Relaxed structures from a DFT study of Mo(NMe2)4 adsorbed on bare Cu(111)

They can include metastable forms and reference structures, such as a clean host or a free molecule. Learned potentials proposed many of the starting structures, and made any amorphous part.

A slab (C8Cu108H24MoN4), relaxed in r2SCAN+rVV10 with the first 54 atoms held:
145
Lattice="13.0813 0 0 -6.5407 11.3288 0 0 0 30" pbc="T T F"
Cu 2.907 0 5
Cu 7.267 0 5
Cu 11.628 0 5
Cu 0.727 1.259 5
Cu 5.087 1.259 5
Cu 9.448 1.259 5
Cu -1.454 2.518 5
Cu 2.907 2.518 5
Cu 7.267 2.518 5
Cu 0.727 3.776 5
Cu 5.087 3.776 5
Cu 9.448 3.776 5
Cu -1.454 5.035 5
Cu 2.907 5.035 5
Cu 7.267 5.035 5
Cu -3.634 6.294 5
Cu 0.727 6.294 5
Cu 5.087 6.294 5
Cu -1.454 7.553 5
Cu 2.907 7.553 5
Cu 7.267 7.553 5
Cu -3.634 8.811 5
Cu 0.727 8.811 5
Cu 5.087 8.811 5
Cu -5.814 10.07 5
Cu -1.454 10.07 5
Cu 2.907 10.07 5
Cu 1.454 0 7.056
Cu 5.814 0 7.056
Cu 10.174 0 7.056
Cu -0.727 1.259 7.056
Cu 3.634 1.259 7.056
Cu 7.994 1.259 7.056
Cu 1.454 2.518 7.056
Cu 5.814 2.518 7.056
Cu 10.174 2.518 7.056
Cu -0.727 3.776 7.056
Cu 3.634 3.776 7.056
Cu 7.994 3.776 7.056
Cu -2.907 5.035 7.056
Cu 1.454 5.035 7.056
Cu 5.814 5.035 7.056
Cu -0.727 6.294 7.056
Cu 3.634 6.294 7.056
Cu 7.994 6.294 7.056
Cu -2.907 7.553 7.056
Cu 1.454 7.553 7.056
Cu 5.814 7.553 7.056
Cu -5.087 8.811 7.056
Cu -0.727 8.811 7.056
Cu 3.634 8.811 7.056
Cu -2.907 10.07 7.056
Cu 1.454 10.07 7.056
Cu 5.814 10.07 7.056
Cu 2.168 1.248 9.09
Cu 6.533 1.245 9.096
Cu 10.894 1.248 9.092
Cu -0.01 2.5 9.095
Cu 4.348 2.502 9.092
Cu 8.71 2.513 9.095
Cu 2.167 3.764 9.097
Cu 6.532 3.762 9.089
Cu 10.891 3.763 9.093
Cu -0.012 5.024 9.094
Cu 4.35 5.016 9.093
Cu 8.728 5.053 9.149
Cu 2.174 6.279 9.094
Cu 6.533 6.29 9.082
Cu -0.006 7.538 9.091
Cu 4.35 7.539 9.084
Cu 8.721 7.521 9.109
Cu -2.193 8.8 9.082
Cu 2.173 8.799 9.095
Cu 6.543 8.821 9.122
Cu -4.393 10.047 9.13
Cu -0.002 10.057 9.093
Cu 4.352 10.06 9.092
Cu -2.188 11.316 9.083
Cu 2.173 11.323 9.098
Cu -2.218 6.285 9.15
Cu 6.549 11.286 9.154
Cu 0.718 1.246 11.128
Cu 5.081 1.246 11.131
Cu 9.433 1.242 11.14
Cu 2.897 2.499 11.134
Cu 7.254 2.5 11.133
Cu 11.618 2.495 11.137
Cu 5.068 3.749 11.131
Cu 9.442 3.748 11.126
Cu 0.717 3.755 11.141
Cu -1.458 5.001 11.116
Cu 2.895 5.013 11.138
Cu 7.234 5.008 11.103
Cu 0.721 6.271 11.127
Cu 5.064 6.273 11.105
Cu 2.886 7.529 11.136
Cu 7.238 7.528 11.11
Cu -1.435 7.553 11.11
Cu -3.617 8.779 11.116
Cu 0.726 8.797 11.139
Cu 5.049 8.781 11.1
Cu -1.456 10.055 11.107
Cu 2.886 10.055 11.129
Cu -3.632 11.319 11.099
Cu 0.715 11.313 11.139
Cu 5.066 11.316 11.116
Cu 9.41 6.3 11.463
Cu 7.286 10.014 11.464
H 6.154 5.842 13.286
H -2.57 10.491 13.296
H -1.638 5.494 13.527
N -3.589 6.338 13.545
Mo 8.338 8.164 13.477
N 7.182 9.99 13.543
H 5.23 10.831 13.528
H -1.68 7.267 13.581
H 5.274 9.058 13.568
H 2.187 0.108 13.71
H 7.941 4.895 13.707
H 0.56 0.747 13.898
H 9.566 4.249 13.892
C -2.176 6.362 13.936
C 5.769 9.96 13.931
C 8.925 5.112 14.115
C -5.336 11.215 14.118
H 4.955 6.709 14.245
C 5.973 6.292 14.263
H -1.368 9.624 14.252
C -2.387 10.038 14.271
N 6.936 7.336 14.557
N -3.346 8.99 14.562
H 6.002 5.503 15.027
H -2.081 6.307 15.029
H 5.672 10.005 15.024
H -2.418 10.825 15.037
H 8.845 5.201 15.21
H -5.256 11.122 15.212
C 6.748 7.792 15.926
C -3.158 8.528 15.929
H -3.688 7.593 16.108
H 5.684 7.951 16.137
H -2.094 8.37 16.139
H 7.279 8.726 16.11
H 7.114 7.038 16.636
H -3.525 9.279 16.642

A slab (C8Cu108H24MoN4), relaxed in r2SCAN+rVV10 with the first 54 atoms held:
145
Lattice="13.0813 0 0 -6.5407 11.3288 0 0 0 30" pbc="T T F"
Cu 2.907 0 5
Cu 7.267 0 5
Cu 11.628 0 5
Cu 0.727 1.259 5
Cu 5.087 1.259 5
Cu 9.448 1.259 5
Cu -1.454 2.518 5
Cu 2.907 2.518 5
Cu 7.267 2.518 5
Cu 0.727 3.776 5
Cu 5.087 3.776 5
Cu 9.448 3.776 5
Cu -1.454 5.035 5
Cu 2.907 5.035 5
Cu 7.267 5.035 5
Cu -3.634 6.294 5
Cu 0.727 6.294 5
Cu 5.087 6.294 5
Cu -1.454 7.553 5
Cu 2.907 7.553 5
Cu 7.267 7.553 5
Cu -3.634 8.811 5
Cu 0.727 8.811 5
Cu 5.087 8.811 5
Cu -5.814 10.07 5
Cu -1.454 10.07 5
Cu 2.907 10.07 5
Cu 1.454 0 7.056
Cu 5.814 0 7.056
Cu 10.174 0 7.056
Cu -0.727 1.259 7.056
Cu 3.634 1.259 7.056
Cu 7.994 1.259 7.056
Cu 1.454 2.518 7.056
Cu 5.814 2.518 7.056
Cu 10.174 2.518 7.056
Cu -0.727 3.776 7.056
Cu 3.634 3.776 7.056
Cu 7.994 3.776 7.056
Cu -2.907 5.035 7.056
Cu 1.454 5.035 7.056
Cu 5.814 5.035 7.056
Cu -0.727 6.294 7.056
Cu 3.634 6.294 7.056
Cu 7.994 6.294 7.056
Cu -2.907 7.553 7.056
Cu 1.454 7.553 7.056
Cu 5.814 7.553 7.056
Cu -5.087 8.811 7.056
Cu -0.727 8.811 7.056
Cu 3.634 8.811 7.056
Cu -2.907 10.07 7.056
Cu 1.454 10.07 7.056
Cu 5.814 10.07 7.056
Cu 2.175 1.247 9.097
Cu 6.532 1.243 9.092
Cu 10.889 1.246 9.086
Cu -0.009 2.505 9.09
Cu 4.354 2.504 9.098
Cu 8.721 2.515 9.096
Cu -2.179 3.789 9.146
Cu 2.174 3.766 9.09
Cu 6.534 3.765 9.092
Cu -0.042 5.023 9.147
Cu 4.355 5.021 9.095
Cu 8.718 5.032 9.108
Cu 2.172 6.279 9.092
Cu 6.536 6.281 9.098
Cu -0.014 7.54 9.094
Cu 4.353 7.539 9.096
Cu 8.725 7.522 9.112
Cu -2.189 8.797 9.089
Cu 2.174 8.798 9.096
Cu 6.535 8.8 9.091
Cu -4.368 10.055 9.096
Cu -0.009 10.057 9.093
Cu 4.349 10.056 9.097
Cu -2.191 11.319 9.095
Cu 2.168 11.314 9.096
Cu 6.529 11.317 9.095
Cu -2.188 6.257 9.158
Cu 0.723 1.231 11.128
Cu 5.077 1.243 11.141
Cu 9.437 1.236 11.12
Cu 2.903 2.497 11.14
Cu 7.247 2.494 11.108
Cu 11.614 2.472 11.101
Cu 0.737 3.745 11.102
Cu 5.076 3.759 11.139
Cu 9.429 3.77 11.149
Cu 2.902 5.017 11.131
Cu 7.248 5.014 11.129
Cu 0.733 6.294 11.109
Cu 5.07 6.276 11.133
Cu 2.901 7.539 11.139
Cu 7.243 7.544 11.11
Cu -1.471 7.554 11.122
Cu -3.644 8.799 11.126
Cu 0.72 8.804 11.125
Cu 5.07 8.795 11.134
Cu -1.462 10.069 11.121
Cu 2.893 10.055 11.142
Cu 7.255 10.059 11.126
Cu -3.642 11.31 11.14
Cu 0.716 11.313 11.14
Cu 5.074 11.304 11.137
Cu 9.427 6.276 11.241
Cu -1.456 5.023 11.487
H 8.105 3.161 13.307
H -1.26 8.188 13.288
H 0.03 3.124 13.499
N -1.154 4.887 13.55
H 7.03 8.152 13.462
H 11.366 2.837 13.583
H 0.051 6.64 13.599
Mo -3.154 5.722 13.7
H 0.943 5.131 13.75
H 6.077 6.028 13.789
C -0.913 3.491 13.928
C 0.011 5.641 14.026
H -4.401 8.494 13.984
H 9.246 2.069 14.093
N 8.102 6.467 14.128
C 8.627 2.965 14.247
C 7.807 7.883 14.203
C -1.607 8.312 14.316
H 7.022 4.67 14.393
H -2.166 9.258 14.352
C 6.895 5.742 14.47
N 9.451 4.091 14.641
N -2.45 7.211 14.741
H 7.881 2.732 15.019
H -0.822 3.4 15.019
H -0.726 8.41 14.966
H -0.014 5.728 15.123
H 7.401 8.148 15.19
H 6.565 5.997 15.489
C 9.869 3.963 16.024
C -2.819 7.372 16.135
H 10.219 2.944 16.227
H -2.403 4.656 16.257
H -3.131 8.406 16.33
H -3.64 6.707 16.4
H 9.028 4.168 16.701
H -1.966 7.156 16.792

A slab (C8Cu108H24MoN4), relaxed in r2SCAN+rVV10 with the first 54 atoms held:
145
Lattice="13.0813 0 0 -6.5407 11.3288 0 0 0 30" pbc="T T F"
Cu 2.907 0 5
Cu 7.267 0 5
Cu 11.628 0 5
Cu 0.727 1.259 5
Cu 5.087 1.259 5
Cu 9.448 1.259 5
Cu -1.454 2.518 5
Cu 2.907 2.518 5
Cu 7.267 2.518 5
Cu 0.727 3.776 5
Cu 5.087 3.776 5
Cu 9.448 3.776 5
Cu -1.454 5.035 5
Cu 2.907 5.035 5
Cu 7.267 5.035 5
Cu -3.634 6.294 5
Cu 0.727 6.294 5
Cu 5.087 6.294 5
Cu -1.454 7.553 5
Cu 2.907 7.553 5
Cu 7.267 7.553 5
Cu -3.634 8.811 5
Cu 0.727 8.811 5
Cu 5.087 8.811 5
Cu -5.814 10.07 5
Cu -1.454 10.07 5
Cu 2.907 10.07 5
Cu 1.454 0 7.056
Cu 5.814 0 7.056
Cu 10.174 0 7.056
Cu -0.727 1.259 7.056
Cu 3.634 1.259 7.056
Cu 7.994 1.259 7.056
Cu 1.454 2.518 7.056
Cu 5.814 2.518 7.056
Cu 10.174 2.518 7.056
Cu -0.727 3.776 7.056
Cu 3.634 3.776 7.056
Cu 7.994 3.776 7.056
Cu -2.907 5.035 7.056
Cu 1.454 5.035 7.056
Cu 5.814 5.035 7.056
Cu -0.727 6.294 7.056
Cu 3.634 6.294 7.056
Cu 7.994 6.294 7.056
Cu -2.907 7.553 7.056
Cu 1.454 7.553 7.056
Cu 5.814 7.553 7.056
Cu -5.087 8.811 7.056
Cu -0.727 8.811 7.056
Cu 3.634 8.811 7.056
Cu -2.907 10.07 7.056
Cu 1.454 10.07 7.056
Cu 5.814 10.07 7.056
Cu 2.172 1.246 9.097
Cu 10.886 1.246 9.094
Cu 6.546 1.263 9.111
Cu -0.009 2.507 9.092
Cu 4.355 2.505 9.097
Cu 2.175 3.764 9.096
Cu 6.537 3.753 9.108
Cu 10.859 3.762 9.146
Cu -0.006 5.02 9.089
Cu 4.354 5.019 9.093
Cu 8.722 4.998 9.144
Cu -2.188 6.282 9.089
Cu 2.174 6.281 9.098
Cu 6.54 6.271 9.096
Cu -0.006 7.538 9.095
Cu 4.352 7.542 9.093
Cu 8.71 7.541 9.087
Cu -2.192 8.797 9.094
Cu 2.168 8.796 9.095
Cu 6.529 8.801 9.096
Cu -4.371 10.058 9.097
Cu -0.009 10.059 9.095
Cu 4.351 10.059 9.093
Cu -2.187 11.312 9.089
Cu 2.17 11.319 9.088
Cu 6.535 11.317 9.096
Cu 8.714 2.53 9.16
Cu 0.72 1.236 11.141
Cu 5.062 1.231 11.105
Cu 9.43 1.224 11.122
Cu 2.89 2.499 11.135
Cu 11.633 2.481 11.109
Cu 0.721 3.758 11.132
Cu 5.067 3.76 11.132
Cu -1.443 5.032 11.1
Cu 2.894 5.016 11.14
Cu 7.25 5.005 11.147
Cu 0.721 6.278 11.139
Cu 5.065 6.281 11.108
Cu 9.434 6.305 11.099
Cu -1.457 7.546 11.129
Cu 2.894 7.532 11.141
Cu 7.256 7.541 11.12
Cu -3.646 8.802 11.138
Cu 0.717 8.794 11.14
Cu 5.076 8.792 11.137
Cu -1.467 10.045 11.127
Cu 2.896 10.036 11.119
Cu 7.255 10.05 11.142
Cu -3.65 11.309 11.134
Cu 0.714 11.306 11.123
Cu 5.081 11.301 11.124
Cu 7.245 2.499 11.243
Cu 9.445 3.758 11.492
H 9.693 0.617 13.277
H 5.843 5.542 13.315
H 4.879 0.606 13.452
N 9.742 3.914 13.545
H -2.187 5.698 13.504
H 10.979 2.183 13.6
H 9.144 5.954 13.581
H 3.941 2.8 13.748
Mo 7.749 3.045 13.697
H -1.24 3.707 13.759
H 6.54 0.271 13.944
C 9.956 5.314 13.928
C 10.917 3.18 14.028
H 7.007 6.673 14.013
C 5.662 0.863 14.191
N 5.937 2.284 14.153
C 6.402 5.778 14.224
C 9.345 0.482 14.304
H 2.261 10.855 14.333
C 4.72 2.983 14.509
H 4.868 4.053 14.579
N 7.248 4.673 14.629
N 8.483 1.566 14.732
H 10.227 0.395 14.954
H -3.04 5.403 15.02
H 5.684 6.037 15.015
H 10.887 3.091 15.125
H 5.271 0.566 15.176
H 4.324 2.608 15.464
C 7.663 4.814 16.011
C 8.128 1.401 16.13
H 8.486 4.137 16.245
H 7.993 5.84 16.214
H 7.838 0.362 16.329
H 7.297 2.051 16.399
H 6.826 4.591 16.689
H 8.982 1.635 16.78

A slab (C8Cu108H24MoN4, net moment 1.2 μB), relaxed in r2SCAN+rVV10 with the first 54 atoms held:
145
Lattice="13.0813 0 0 -6.5407 11.3288 0 0 0 30" pbc="T T F"
Cu 2.907 0 5
Cu 7.267 0 5
Cu 11.628 0 5
Cu 0.727 1.259 5
Cu 5.087 1.259 5
Cu 9.448 1.259 5
Cu -1.454 2.518 5
Cu 2.907 2.518 5
Cu 7.267 2.518 5
Cu 0.727 3.776 5
Cu 5.087 3.776 5
Cu 9.448 3.776 5
Cu -1.454 5.035 5
Cu 2.907 5.035 5
Cu 7.267 5.035 5
Cu -3.634 6.294 5
Cu 0.727 6.294 5
Cu 5.087 6.294 5
Cu -1.454 7.553 5
Cu 2.907 7.553 5
Cu 7.267 7.553 5
Cu -3.634 8.811 5
Cu 0.727 8.811 5
Cu 5.087 8.811 5
Cu -5.814 10.07 5
Cu -1.454 10.07 5
Cu 2.907 10.07 5
Cu 1.454 0 7.056
Cu 5.814 0 7.056
Cu 10.174 0 7.056
Cu -0.727 1.259 7.056
Cu 3.634 1.259 7.056
Cu 7.994 1.259 7.056
Cu 1.454 2.518 7.056
Cu 5.814 2.518 7.056
Cu 10.174 2.518 7.056
Cu -0.727 3.776 7.056
Cu 3.634 3.776 7.056
Cu 7.994 3.776 7.056
Cu -2.907 5.035 7.056
Cu 1.454 5.035 7.056
Cu 5.814 5.035 7.056
Cu -0.727 6.294 7.056
Cu 3.634 6.294 7.056
Cu 7.994 6.294 7.056
Cu -2.907 7.553 7.056
Cu 1.454 7.553 7.056
Cu 5.814 7.553 7.056
Cu -5.087 8.811 7.056
Cu -0.727 8.811 7.056
Cu 3.634 8.811 7.056
Cu -2.907 10.07 7.056
Cu 1.454 10.07 7.056
Cu 5.814 10.07 7.056
Cu 2.17 1.248 9.091
Cu 6.534 1.243 9.096
Cu 10.895 1.249 9.092
Cu -0.01 2.503 9.094
Cu 4.351 2.502 9.093
Cu 8.711 2.511 9.093
Cu 2.168 3.764 9.098
Cu 6.532 3.761 9.088
Cu 10.891 3.765 9.092
Cu -0.012 5.026 9.093
Cu 4.35 5.016 9.095
Cu 8.724 5.051 9.145
Cu -2.218 6.288 9.149
Cu 2.176 6.279 9.095
Cu 6.53 6.286 9.078
Cu -0.006 7.539 9.092
Cu 4.353 7.538 9.086
Cu 8.721 7.521 9.113
Cu -2.189 8.802 9.08
Cu 2.175 8.798 9.095
Cu 6.545 8.822 9.123
Cu -4.392 10.054 9.124
Cu -0.001 10.057 9.096
Cu 4.354 10.059 9.094
Cu -2.186 11.315 9.085
Cu 2.174 11.321 9.098
Cu 6.549 11.288 9.151
Cu 5.084 1.247 11.135
Cu 9.435 1.243 11.139
Cu 0.72 1.251 11.12
Cu 2.899 2.505 11.132
Cu 7.255 2.499 11.13
Cu 11.618 2.498 11.135
Cu 9.442 3.75 11.119
Cu 0.717 3.759 11.14
Cu 5.067 3.751 11.136
Cu -1.458 5.006 11.115
Cu 2.894 5.016 11.141
Cu 7.224 5.006 11.103
Cu 0.72 6.274 11.127
Cu 5.064 6.272 11.115
Cu 2.887 7.53 11.139
Cu 7.233 7.523 11.107
Cu -1.436 7.561 11.112
Cu -3.615 8.794 11.109
Cu 0.728 8.8 11.14
Cu 5.051 8.779 11.105
Cu -1.454 10.059 11.116
Cu 2.888 10.055 11.129
Cu -3.621 11.326 11.101
Cu 0.717 11.314 11.141
Cu 5.067 11.316 11.116
Cu 9.403 6.31 11.432
Cu 7.292 10.016 11.437
H 6.126 5.967 13.421
H -2.526 10.381 13.422
H -1.694 5.402 13.502
N -3.625 6.288 13.48
Mo 8.341 8.177 13.494
N 7.227 10.067 13.483
H 5.297 10.956 13.501
H 2.294 0.119 13.614
H 7.85 4.905 13.612
H -1.697 7.174 13.602
H 5.299 9.184 13.607
H 0.698 0.83 13.824
H 9.448 4.198 13.827
C -2.225 6.272 13.919
C 5.828 10.086 13.921
C 8.835 5.085 14.038
C -5.232 11.271 14.038
C 5.976 6.414 14.403
H 4.962 6.839 14.414
H -1.362 9.51 14.417
C -2.376 9.935 14.406
N 6.953 7.452 14.672
N -3.354 8.899 14.677
H -2.162 6.184 15.011
H 5.764 10.178 15.013
H 8.735 5.177 15.131
H -5.133 11.181 15.132
H 6.019 5.623 15.165
H -2.419 10.728 15.166
C 6.736 7.998 16.002
C -3.14 8.356 16.007
H -3.725 7.451 16.165
H -2.081 8.121 16.169
H 5.678 8.235 16.159
H 7.322 8.902 16.159
H 7.022 7.26 16.764
H -3.43 9.094 16.767

A slab (C8Cu108H24MoN4), relaxed in rev-vdW-DF2 with the first 54 atoms held:
145
Lattice="13.2553 0 0 -6.6277 11.4794 0 0 0 30.399" pbc="T T F"
Cu 2.946 0 5.066
Cu 7.364 0 5.066
Cu 11.783 0 5.066
Cu 0.737 1.276 5.066
Cu 5.155 1.276 5.066
Cu 9.574 1.276 5.066
Cu -1.473 2.551 5.066
Cu 2.946 2.551 5.066
Cu 7.364 2.551 5.066
Cu 0.737 3.826 5.066
Cu 5.155 3.826 5.066
Cu 9.574 3.826 5.066
Cu -1.473 5.102 5.066
Cu 2.946 5.102 5.066
Cu 7.364 5.102 5.066
Cu -3.682 6.378 5.066
Cu 0.737 6.378 5.066
Cu 5.155 6.378 5.066
Cu -1.473 7.654 5.066
Cu 2.946 7.654 5.066
Cu 7.364 7.654 5.066
Cu -3.682 8.928 5.066
Cu 0.737 8.928 5.066
Cu 5.155 8.928 5.066
Cu -5.891 10.204 5.066
Cu -1.473 10.204 5.066
Cu 2.946 10.204 5.066
Cu 1.473 0 7.15
Cu 5.891 0 7.15
Cu 10.309 0 7.15
Cu -0.737 1.276 7.15
Cu 3.682 1.276 7.15
Cu 8.1 1.276 7.15
Cu 1.473 2.551 7.15
Cu 5.891 2.551 7.15
Cu 10.309 2.551 7.15
Cu -0.737 3.826 7.15
Cu 3.682 3.826 7.15
Cu 8.1 3.826 7.15
Cu -2.946 5.102 7.15
Cu 1.473 5.102 7.15
Cu 5.891 5.102 7.15
Cu -0.737 6.378 7.15
Cu 3.682 6.378 7.15
Cu 8.1 6.378 7.15
Cu -2.946 7.654 7.15
Cu 1.473 7.654 7.15
Cu 5.891 7.654 7.15
Cu -5.155 8.928 7.15
Cu -0.737 8.928 7.15
Cu 3.682 8.928 7.15
Cu -2.946 10.204 7.15
Cu 1.473 10.204 7.15
Cu 5.891 10.204 7.15
Cu 2.195 1.26 9.209
Cu 6.619 1.259 9.216
Cu 11.038 1.262 9.21
Cu -0.013 2.529 9.214
Cu 4.404 2.531 9.212
Cu 8.825 2.543 9.214
Cu 2.193 3.809 9.217
Cu 6.618 3.81 9.207
Cu 11.034 3.808 9.211
Cu -0.014 5.087 9.212
Cu 4.406 5.078 9.21
Cu 2.2 6.359 9.214
Cu 6.621 6.372 9.202
Cu -0.008 7.635 9.208
Cu 4.405 7.635 9.199
Cu 8.834 7.618 9.237
Cu -2.229 8.912 9.201
Cu 2.201 8.913 9.214
Cu 6.631 8.932 9.245
Cu -0.004 10.187 9.21
Cu 4.409 10.19 9.209
Cu -2.22 11.464 9.2
Cu 2.201 11.47 9.217
Cu 8.843 5.118 9.269
Cu -2.251 6.365 9.266
Cu -4.454 10.174 9.253
Cu 6.636 11.43 9.271
Cu 7.331 5.07 11.249
Cu 5.127 6.35 11.244
Cu 5.114 8.89 11.242
Cu -1.476 10.183 11.245
Cu -3.687 11.462 11.244
Cu 0.723 1.25 11.275
Cu 5.145 1.257 11.28
Cu 9.558 1.254 11.289
Cu 2.93 2.524 11.285
Cu 7.349 2.529 11.284
Cu 11.769 2.522 11.288
Cu 0.721 3.797 11.29
Cu 5.133 3.793 11.28
Cu 9.565 3.798 11.274
Cu -1.485 5.064 11.26
Cu 2.929 5.073 11.287
Cu 0.725 6.348 11.276
Cu -1.459 7.647 11.25
Cu 2.922 7.623 11.286
Cu 7.331 7.622 11.277
Cu -3.669 8.893 11.281
Cu 0.733 8.908 11.287
Cu 2.924 10.183 11.278
Cu 0.722 11.458 11.288
Cu 5.135 11.458 11.26
Cu 9.529 6.387 11.647
Cu 7.384 10.133 11.651
H 6.292 5.912 13.445
H -2.658 10.633 13.44
H -1.657 5.64 13.731
Mo 8.45 8.27 13.665
H 5.3 10.9 13.731
N -3.627 6.46 13.763
H -1.723 7.424 13.757
H 5.367 9.116 13.754
N 7.271 10.081 13.761
H 2.168 0.085 13.933
H 8.099 4.981 13.936
H 0.516 0.695 14.119
H 9.749 4.365 14.117
C -2.205 6.512 14.137
C 5.848 10.027 14.135
C 9.086 5.221 14.341
C -5.445 11.321 14.34
C 6.102 6.348 14.435
H 5.067 6.746 14.427
H -1.427 9.804 14.416
C -2.463 10.198 14.429
N 7.045 7.412 14.741
N -3.401 9.13 14.738
H 6.148 5.542 15.194
H -2.095 6.475 15.237
H 5.739 10.061 15.236
H -2.508 11.004 15.188
H 9.012 5.312 15.444
H -5.369 11.228 15.443
C 6.861 7.843 16.123
C -3.211 8.701 16.119
H -3.718 7.748 16.319
H -2.136 8.578 16.345
H 7.371 8.794 16.321
H 5.787 7.968 16.353
H 7.26 7.081 16.822
H -3.608 9.462 16.819

A slab (C8Cu108H24MoN4, net moment 0.6 μB), relaxed in vdW-DF2 with the first 54 atoms held:
145
Lattice="13.7917 0 0 -6.8958 11.9439 0 0 0 31.629" pbc="T T F"
Cu 3.065 0 5.271
Cu 7.662 0 5.271
Cu 12.259 0 5.271
Cu 0.766 1.327 5.271
Cu 5.363 1.327 5.271
Cu 9.961 1.327 5.271
Cu -1.533 2.655 5.271
Cu 3.065 2.655 5.271
Cu 7.662 2.655 5.271
Cu 0.767 3.981 5.271
Cu 5.363 3.981 5.271
Cu 9.961 3.981 5.271
Cu -1.533 5.308 5.271
Cu 3.065 5.308 5.271
Cu 7.662 5.308 5.271
Cu -3.831 6.636 5.271
Cu 0.766 6.636 5.271
Cu 5.363 6.636 5.271
Cu -1.533 7.963 5.271
Cu 3.065 7.963 5.271
Cu 7.662 7.963 5.271
Cu -3.831 9.289 5.271
Cu 0.767 9.289 5.271
Cu 5.363 9.289 5.271
Cu -6.13 10.617 5.271
Cu -1.533 10.617 5.271
Cu 3.065 10.617 5.271
Cu 1.533 0 7.439
Cu 6.13 0 7.439
Cu 10.726 0 7.439
Cu -0.766 1.327 7.439
Cu 3.831 1.327 7.439
Cu 8.428 1.327 7.439
Cu 1.533 2.655 7.439
Cu 6.13 2.655 7.439
Cu 10.726 2.655 7.439
Cu -0.766 3.981 7.439
Cu 3.831 3.981 7.439
Cu 8.428 3.981 7.439
Cu -3.065 5.308 7.439
Cu 1.533 5.308 7.439
Cu 6.13 5.308 7.439
Cu -0.767 6.636 7.439
Cu 3.831 6.636 7.439
Cu 8.428 6.636 7.439
Cu -3.065 7.963 7.439
Cu 1.533 7.963 7.439
Cu 6.13 7.963 7.439
Cu -5.363 9.289 7.439
Cu -0.767 9.289 7.439
Cu 3.831 9.289 7.439
Cu -3.065 10.617 7.439
Cu 1.533 10.617 7.439
Cu 6.13 10.617 7.439
Cu 2.28 1.296 9.577
Cu 6.882 1.297 9.586
Cu 11.482 1.302 9.576
Cu -0.017 2.62 9.58
Cu 4.579 2.623 9.584
Cu 9.176 2.631 9.579
Cu 2.28 3.95 9.587
Cu 6.882 3.951 9.573
Cu 11.475 3.951 9.574
Cu -0.016 5.283 9.577
Cu 4.583 5.273 9.582
Cu 9.196 5.319 9.642
Cu -2.351 6.613 9.634
Cu 2.286 6.604 9.585
Cu 6.89 6.625 9.578
Cu -0.012 7.933 9.573
Cu 4.58 7.929 9.565
Cu 9.187 7.916 9.624
Cu -2.334 9.262 9.577
Cu 2.286 9.262 9.584
Cu 6.904 9.278 9.631
Cu -4.639 10.57 9.635
Cu -0.011 10.586 9.582
Cu 4.586 10.589 9.575
Cu -2.312 11.914 9.569
Cu 2.286 11.919 9.586
Cu 6.905 11.873 9.639
Cu 0.744 1.283 11.721
Cu 5.349 1.288 11.747
Cu 9.938 1.284 11.746
Cu 3.042 2.611 11.746
Cu 7.641 2.611 11.741
Cu 12.239 2.606 11.745
Cu 0.744 3.935 11.747
Cu 5.332 3.93 11.747
Cu 9.947 3.93 11.715
Cu -1.55 5.25 11.701
Cu 7.61 5.25 11.698
Cu 0.746 6.587 11.736
Cu 5.331 6.59 11.711
Cu -1.519 7.943 11.694
Cu 3.032 7.912 11.749
Cu 5.307 9.228 11.687
Cu 0.757 9.251 11.749
Cu -1.546 10.579 11.711
Cu 3.038 10.577 11.74
Cu -3.831 11.917 11.697
Cu 5.337 11.904 11.707
Cu 3.042 5.262 11.751
Cu 7.627 7.909 11.78
Cu -3.828 9.236 11.781
Cu 0.745 11.902 11.751
Cu 9.903 6.623 12.156
Cu 7.684 10.526 12.159
H 6.602 6.353 14.242
H -2.804 10.764 14.237
H -1.862 5.807 14.354
N -3.827 6.665 14.354
H -1.889 7.574 14.403
Mo 8.801 8.549 14.398
H 5.698 9.521 14.395
N 7.633 10.438 14.353
H 5.664 11.288 14.38
H 8.392 5.218 14.484
H -4.593 11.891 14.498
H 0.684 0.607 14.692
H 10.009 4.547 14.662
C -2.392 6.677 14.76
C 6.2 10.413 14.766
C 9.376 5.41 14.9
C -5.574 11.688 14.915
C 6.422 6.739 15.241
H -1.599 9.949 15.236
C -2.614 10.369 15.231
H 5.409 7.163 15.26
N 7.414 7.774 15.6
N -3.597 9.326 15.59
H -2.306 6.629 15.853
H 6.119 10.439 15.861
H 9.291 5.478 15.996
H 6.455 5.906 15.956
H -2.642 11.195 15.955
H -5.484 11.606 16.01
C 7.171 8.241 16.982
C -3.336 8.848 16.964
H 6.107 8.449 17.142
H -2.27 8.642 17.11
H -3.897 7.941 17.178
H 7.736 9.145 17.197
H 7.466 7.462 17.699
H -3.626 9.619 17.691
